Relaxed surfaces of NaSbSe2 (R-3m)

Miller indices refer to the conventional cell with roughly a = 4.2 Å, c = 20.7 Å. A slab's termination, or an adsorbate's site, needn't be the most stable one. Unless it was free, the lattice is the bulk crystal's, which may come from another functional.

A (10-14) slab (5 Na, 5 Sb and 10 Se atoms), relaxed in r2SCAN:
20
Lattice="4.1226 0 0 0 8.4863 0 0 0 26.7662" pbc="T T F"
Se 0 4.692 7.436
Na 2.061 2.466 7.486
Sb 2.061 6.561 7.533
Se 0 0.323 7.596
Se 2.061 6.644 10.139
Sb 0 0.316 10.261
Na 0 4.466 10.389
Se 2.061 2.243 10.46
Se 0 4.275 13.349
Se 0 0.206 13.417
Sb 2.061 2.24 13.383
Na 2.061 6.484 13.383
Se 2.061 2.238 16.306
Na 0 0.015 16.377
Sb 0 4.165 16.505
Se 2.061 6.323 16.628
Se 0 4.158 19.17
Sb 2.061 6.406 19.234
Na 2.061 2.015 19.28
Se 0 8.275 19.33

A (21-34) slab (8 Na, 8 Sb and 16 Se atoms), relaxed in r2SCAN:
32
Lattice="7.4176 0 0 2.2913 10.664 0 0 0 24.0254" pbc="T T F"
Se 4.835 2.108 7.489
Se 2.457 7.585 7.541
Sb 3.881 4.71 7.647
Na 8.567 10.163 7.567
Se 1.374 0.492 8.712
Na 7.325 3.119 8.693
Se 5.988 5.737 8.695
Sb 4.424 8.624 8.771
Se 2.468 4.288 9.777
Sb 3.752 1.501 9.856
Na 8.507 6.975 9.984
Se 7.253 9.763 10.184
Na 0.024 0.098 11.347
Se 6.076 2.746 11.322
Se 3.671 8.138 11.322
Sb 4.983 5.126 11.416
Sb 5.871 9.276 12.61
Se 2.488 0.992 12.703
Na 1.122 3.641 12.679
Se 7.183 6.264 12.703
Se 3.602 4.639 13.841
Na 2.348 7.427 14.041
Sb 4.812 2.237 14.169
Se 8.387 10.114 14.248
Na 1.238 0.62 15.332
Se 7.189 3.247 15.313
Sb 6.431 5.778 15.254
Se 4.866 8.665 15.33
Sb 6.973 9.692 16.379
Se 3.728 1.63 16.536
Na 2.288 4.239 16.459
Se 8.397 6.818 16.485

A (10-11) slab (8 Na, 8 Sb and 16 Se atoms), relaxed in r2SCAN with the first 14 atoms held:
32
Lattice="7.4176 0 0 2.2913 7.9205 0 0 0 28.9005" pbc="T T F"
Se 6.032 0.401 11.829
Se 7.177 4.361 11.829
Na 1.146 1.814 12.69
Na 2.291 5.775 12.69
Se 3.677 3.228 13.552
Se 4.823 7.188 13.552
Sb 4.854 0.741 14.45
Sb 6 4.702 14.45
Se 7.177 2.215 15.349
Se 8.323 6.176 15.349
Na 2.291 3.629 16.21
Na 3.437 7.589 16.21
Se 3.677 1.082 17.072
Se 4.823 5.042 17.072
Sb 5.285 4.914 7.702
Se 6.011 2.535 8.303
Se 7.282 6.356 8.402
Na 0.061 0.061 9.193
Na 1.118 3.83 9.252
Se 3.713 5.384 9.78
Se 2.531 1.396 10.113
Sb 4.718 2.706 10.865
Sb 6.087 6.802 10.955
Sb 7.058 6.562 17.946
Sb 6.136 2.737 18.035
Se 8.323 4.047 18.787
Se 7.142 0.059 19.121
Na 2.319 1.613 19.648
Na 3.376 5.382 19.708
Se 5.864 7.008 20.499
Se 4.843 2.908 20.597
Sb 5.569 0.529 21.199

A (10-17) slab (14 Na, 14 Sb and 28 Se atoms), relaxed in r2SCAN:
56
Lattice="8.2452 0 0 -2.0613 10.8975 0 0 0 30.9318" pbc="T T F"
Na -2.026 10.734 7.539
Se -0.047 8.804 8.042
Se 4.19 8.86 8.056
Sb 6.167 7.017 8.554
Sb 2.04 6.388 8.702
Se 0.066 4.728 9.003
Se 4.062 4.799 9.155
Na 2.083 2.789 9.849
Na 6.155 2.855 9.859
Se -0.076 0.702 10.243
Se 4.149 0.597 10.293
Sb 0.061 9.502 10.636
Sb 4.168 9.69 10.606
Se 1.995 7.498 11.136
Se 6.22 7.499 11.128
Na 0.005 5.376 11.905
Na 4.124 5.411 12
Se 2.023 3.324 12.716
Se 6.246 3.345 12.725
Sb 4.105 1.18 13.186
Sb -0.028 1.449 13.241
Se 0.073 10.234 13.646
Se 4.089 10.307 13.695
Na 2.082 8.182 14.324
Na 6.174 8.254 14.375
Se 4.178 6.079 14.932
Se -0.054 6.109 14.989
Sb 2.093 4.012 15.469
Sb 6.152 4.195 15.463
Se 0.054 2.099 15.943
Se 4.068 2.129 16
Na 6.164 0.026 16.608
Na 0.01 10.851 16.557
Se 2.095 8.798 17.237
Se 6.111 8.872 17.285
Sb 0.028 6.759 17.691
Sb 4.14 7.028 17.746
Se 1.999 4.862 18.207
Se 6.223 4.883 18.216
Na 4.121 2.797 18.931
Na -0.005 2.832 19.027
Se 2.025 0.709 19.804
Se 6.251 0.71 19.796
Sb 2.016 9.415 20.325
Sb 6.123 9.603 20.296
Se 4.096 7.611 20.639
Se 0.076 7.506 20.689
Na 2.09 5.353 21.073
Na 6.162 5.419 21.082
Se 4.183 3.409 21.777
Se -0.066 3.48 21.928
Sb 6.205 1.82 22.23
Sb 2.078 1.19 22.378
Se 1.994 10.245 22.875
Se 6.231 10.301 22.89
Na -0.035 8.371 23.393
